Relaxed point defects in Be2Sn2AsP3 (C2)

Each is one defect in a periodic cell, named by the atoms that it adds and removes. Nearby atoms may have rearranged, and its site needn't be the most stable one. Unless it was free, the lattice is the bulk crystal's, which may come from another functional.

Ni in place of one Sn atom (As6Be12NiP18Sn11, atomic moments summing to 1.5 μB), loosely relaxed in r2SCAN:
48
Lattice="-3.7051 8.1886 -4.8901 3.7051 8.1886 4.8901 4.8297 0 -9.7909" pbc="T T T"
Be 1.727 8.216 -12.783
P 2.504 4.12 -11.226
P 2.247 9.668 -11.213
As 4.815 1.092 -9.798
As 4.804 6.543 -9.778
As 4.819 12.019 -9.798
Sn 2.939 8.298 -9.211
Sn 2.901 13.666 -9.195
Sn 3.007 2.831 -9.082
P 1.096 6.815 -8.309
Be 5.434 5.456 -7.863
Be -0.584 8.199 -7.924
Be 5.511 10.932 -7.904
P 3.636 9.887 -7.379
P 3.603 15.288 -7.372
P 3.704 4.248 -7.114
Be 1.752 10.928 -6.869
Be 1.826 5.422 -6.756
P 0.081 4.127 -6.362
P 6.193 6.866 -6.376
P 0.078 9.58 -6.36
Ni 4.307 2.794 -5.518
Sn 4.275 8.285 -5.537
Sn 4.268 13.709 -5.525
As 2.659 1.193 -4.944
As 2.432 6.566 -4.893
As 2.399 11.995 -4.932
Sn 0.677 2.794 -4.3
Sn 0.562 8.266 -4.266
Sn 0.564 13.713 -4.284
P 4.665 3.981 -3.634
P -1.363 6.875 -3.412
P 4.749 9.603 -3.43
Be 3.1 5.46 -3.025
Be 3.017 10.925 -2.999
P 1.234 4.427 -2.458
P 1.228 15.346 -2.489
P 1.142 9.868 -2.415
Be -0.647 5.465 -1.886
Be 5.536 8.242 -1.896
Be -0.748 10.938 -1.869
P 3.811 6.878 -1.469
Sn 1.843 2.797 -0.634
Sn 1.853 8.245 -0.617
Sn 1.854 13.741 -0.627
P 2.402 9.594 1.437
P 2.319 4.138 1.454
Be 3.088 8.204 2.978

Ni in place of one Sn atom (As6Be12NiP18Sn11, charge +2), relaxed in r2SCAN:
48
Lattice="-3.7051 8.1886 -4.8901 3.7051 8.1886 4.8901 4.8297 0 -9.7909" pbc="T T T"
Be 1.722 8.241 -12.796
P 2.516 4.129 -11.21
P 2.303 9.707 -11.237
As 4.804 6.521 -9.762
Sn 2.958 8.306 -9.202
Sn 2.923 13.681 -9.199
Sn 3.014 2.815 -9.081
P 1.123 6.81 -8.306
Be -0.553 8.194 -7.902
Be 5.528 10.957 -7.894
Be 5.486 5.448 -7.83
P 3.642 9.905 -7.394
P 3.617 15.314 -7.344
P 3.746 4.217 -7.053
Be 1.752 10.902 -6.893
Be 1.832 5.41 -6.713
P 0.075 4.132 -6.368
P 6.205 6.882 -6.36
P 0.08 9.589 -6.362
Ni 4.357 2.762 -5.503
Sn 4.28 8.304 -5.547
Sn 4.278 13.712 -5.516
As 2.401 12.001 -4.964
As 2.682 1.254 -4.927
As 2.436 6.591 -4.897
Sn 0.62 2.81 -4.296
Sn 0.567 8.298 -4.256
Sn 0.582 13.722 -4.293
P 4.626 3.988 -3.685
P -1.342 6.895 -3.402
P 4.749 9.621 -3.435
Be 3.052 5.496 -3.03
Be 3.017 10.943 -3.017
P 1.222 4.429 -2.463
P 1.234 15.361 -2.504
P 1.178 9.872 -2.403
Be -0.661 5.484 -1.871
Be 5.513 8.26 -1.93
Be -0.697 10.967 -1.868
P 3.823 6.885 -1.474
Sn 1.852 2.816 -0.631
Sn 1.852 8.238 -0.608
Sn 1.864 13.78 -0.626
As 0.002 1.104 -0.01
As 0.018 12.037 0.001
P 2.385 9.584 1.446
P 2.349 4.143 1.456
Be 3.1 8.217 2.977

Ni in place of one Sn atom (As6Be12NiP18Sn11, charge -4), loosely relaxed in r2SCAN:
48
Lattice="-3.7051 8.1886 -4.8901 3.7051 8.1886 4.8901 4.8297 0 -9.7909" pbc="T T T"
Be 1.778 8.249 -12.726
P 2.279 9.76 -11.245
As 4.79 1.107 -9.77
As 4.785 11.99 -9.797
As 4.803 6.502 -9.746
Sn 2.931 8.34 -9.313
Sn 2.836 13.616 -9.098
Sn 3.006 2.906 -9.02
P 1.077 6.869 -8.324
Be -0.667 8.212 -7.978
Be 5.433 10.901 -7.904
Be 5.402 5.399 -7.826
P 3.588 9.861 -7.369
P 3.631 15.339 -7.357
P 3.689 4.283 -7.075
Be 1.732 10.955 -6.87
Be 1.855 5.417 -6.832
P 0.077 4.121 -6.364
P 0.055 9.585 -6.381
P 6.177 12.295 -6.37
P 6.194 6.823 -6.332
Ni 4.332 2.842 -5.537
Sn 4.273 8.269 -5.529
Sn 4.271 13.739 -5.531
As 2.67 1.227 -4.981
As 2.417 6.539 -4.902
As 2.414 12.004 -4.915
Sn 0.664 2.681 -4.327
Sn 0.559 8.257 -4.279
Sn 0.553 13.71 -4.269
P 4.641 3.943 -3.628
P -1.373 6.867 -3.403
P 4.769 9.579 -3.411
Be 3.097 5.373 -3.02
Be 3.056 10.908 -2.999
P 1.191 4.389 -2.491
P 1.197 9.866 -2.442
P 1.209 15.342 -2.45
Be -0.64 5.438 -1.892
Be -0.715 10.849 -1.888
Be 5.521 8.215 -1.823
P 3.789 6.826 -1.485
Sn 1.825 2.799 -0.636
Sn 1.832 8.207 -0.616
Sn 1.833 13.688 -0.608
P 2.332 4.114 1.477
P 2.317 9.582 1.469
Be 3.045 8.183 3.006

Ni in place of one Sn atom (As6Be12NiP18Sn11, charge -3, atomic moments summing to 0.8 μB), loosely relaxed in r2SCAN:
48
Lattice="-3.7051 8.1886 -4.8901 3.7051 8.1886 4.8901 4.8297 0 -9.7909" pbc="T T T"
Be 1.775 8.218 -12.77
P 2.491 4.112 -11.254
P 2.254 9.714 -11.272
As 4.809 1.107 -9.796
As 4.807 6.548 -9.773
As 4.793 12.007 -9.809
Sn 2.921 8.336 -9.298
Sn 2.852 13.644 -9.148
Sn 3.03 2.89 -9.046
P 1.079 6.856 -8.328
Be -0.651 8.204 -7.966
Be 5.406 5.445 -7.868
Be 5.469 10.917 -7.916
P 3.61 9.877 -7.385
P 3.627 15.315 -7.38
P 3.709 4.304 -7.118
Be 1.746 10.96 -6.872
Be 1.859 5.43 -6.819
P 0.095 4.127 -6.363
P 6.197 6.857 -6.364
P 0.068 9.586 -6.381
Ni 4.344 2.856 -5.539
Sn 4.279 8.288 -5.542
Sn 4.277 13.73 -5.538
As 2.693 1.206 -4.966
As 2.43 6.56 -4.901
As 2.417 12.008 -4.919
Sn 0.713 2.722 -4.321
Sn 0.566 8.267 -4.28
Sn 0.567 13.722 -4.283
P 4.648 3.986 -3.604
P -1.363 6.858 -3.433
P 4.778 9.599 -3.429
Be 3.11 5.423 -3.012
Be 3.052 10.917 -2.998
P 1.213 4.413 -2.479
P 1.223 15.339 -2.459
P 1.177 9.88 -2.438
Be -0.634 5.452 -1.9
Be -0.741 10.878 -1.898
Be 5.542 8.229 -1.843
P 3.8 6.87 -1.482
Sn 1.841 2.801 -0.642
Sn 1.846 8.241 -0.626
Sn 1.845 13.692 -0.631
P 2.373 9.609 1.437
P 2.332 4.14 1.451
Be 3.067 8.197 2.982

Ni in place of one Sn atom (As6Be12NiP18Sn11, charge -1, atomic moments summing to 2.2 μB), loosely relaxed in r2SCAN:
48
Lattice="-3.7051 8.1886 -4.8901 3.7051 8.1886 4.8901 4.8297 0 -9.7909" pbc="T T T"
Be 1.745 8.235 -12.762
P 2.498 4.119 -11.228
P 2.324 9.706 -11.221
As 4.82 1.097 -9.794
As 4.801 6.544 -9.766
Sn 2.942 8.312 -9.224
Sn 2.911 13.668 -9.174
Sn 3.009 2.833 -9.079
P 1.087 6.839 -8.314
Be -0.62 8.204 -7.936
Be 5.494 10.922 -7.9
Be 5.431 5.432 -7.85
P 3.63 9.88 -7.367
P 3.613 15.311 -7.362
P 3.688 4.269 -7.131
Be 1.756 10.932 -6.869
Be 1.828 5.417 -6.777
P 0.074 4.132 -6.364
P 6.197 6.859 -6.367
P 0.074 9.587 -6.367
Ni 4.304 2.788 -5.526
Sn 4.276 8.273 -5.535
Sn 4.271 13.722 -5.522
As 2.606 1.206 -4.954
As 2.424 6.562 -4.898
As 2.405 12.004 -4.931
Sn 0.646 2.776 -4.304
Sn 0.564 8.266 -4.271
Sn 0.566 13.717 -4.282
P 4.685 3.996 -3.629
P -1.366 6.881 -3.41
P 4.756 9.597 -3.433
Be 3.086 5.426 -3.033
Be 3.034 10.922 -3.006
P 1.213 4.419 -2.464
P 1.225 15.347 -2.475
P 1.179 9.868 -2.427
Be -0.643 5.463 -1.885
Be 5.512 8.223 -1.881
Be -0.698 10.914 -1.875
P 3.798 6.857 -1.485
Sn 1.846 2.804 -0.634
Sn 1.849 8.233 -0.624
Sn 1.855 13.738 -0.622
As 0.002 12.024 -0.001
P 2.378 9.588 1.441
P 2.338 4.135 1.46
Be 3.077 8.193 2.984

Ni in place of one Sn atom (As6Be12NiP18Sn11, charge +1, atomic moments summing to 0.7 μB), loosely relaxed in r2SCAN:
48
Lattice="-3.7051 8.1886 -4.8901 3.7051 8.1886 4.8901 4.8297 0 -9.7909" pbc="T T T"
Be 1.723 8.245 -12.805
P 2.272 9.717 -11.255
P 2.51 4.134 -11.238
As 4.797 6.542 -9.775
Sn 2.943 8.331 -9.219
Sn 2.917 13.672 -9.196
Sn 3.002 2.82 -9.119
P 1.123 6.821 -8.316
Be 5.463 5.44 -7.85
Be -0.552 8.22 -7.919
Be 5.519 10.95 -7.914
P 3.641 9.911 -7.391
P 3.614 15.309 -7.37
P 3.728 4.175 -7.104
Be 1.766 10.934 -6.848
Be 1.831 5.404 -6.728
P 0.078 4.134 -6.365
P 6.199 6.866 -6.374
P 0.091 9.593 -6.362
Sn 4.282 8.295 -5.555
Ni 4.356 2.796 -5.493
Sn 4.28 13.722 -5.53
As 2.66 1.252 -4.961
As 2.451 6.573 -4.898
As 2.414 12.011 -4.932
Sn 0.645 2.814 -4.295
Sn 0.574 8.281 -4.269
Sn 0.583 13.731 -4.298
P 4.663 3.979 -3.635
P -1.348 6.898 -3.413
P 4.748 9.616 -3.446
Be 3.091 5.48 -3.016
Be 3.024 10.938 -3.007
P 1.236 4.438 -2.458
P 1.237 15.37 -2.509
P 1.165 9.872 -2.417
Be -0.652 5.485 -1.886
Be 5.542 8.271 -1.92
Be -0.709 10.961 -1.885
P 3.824 6.9 -1.476
Sn 1.854 2.808 -0.637
Sn 1.854 8.248 -0.614
Sn 1.863 13.775 -0.637
As -0.004 1.098 -0.028
As 0.009 12.037 -0.018
P 2.344 4.148 1.442
P 2.392 9.598 1.439
Be 3.093 8.212 2.964
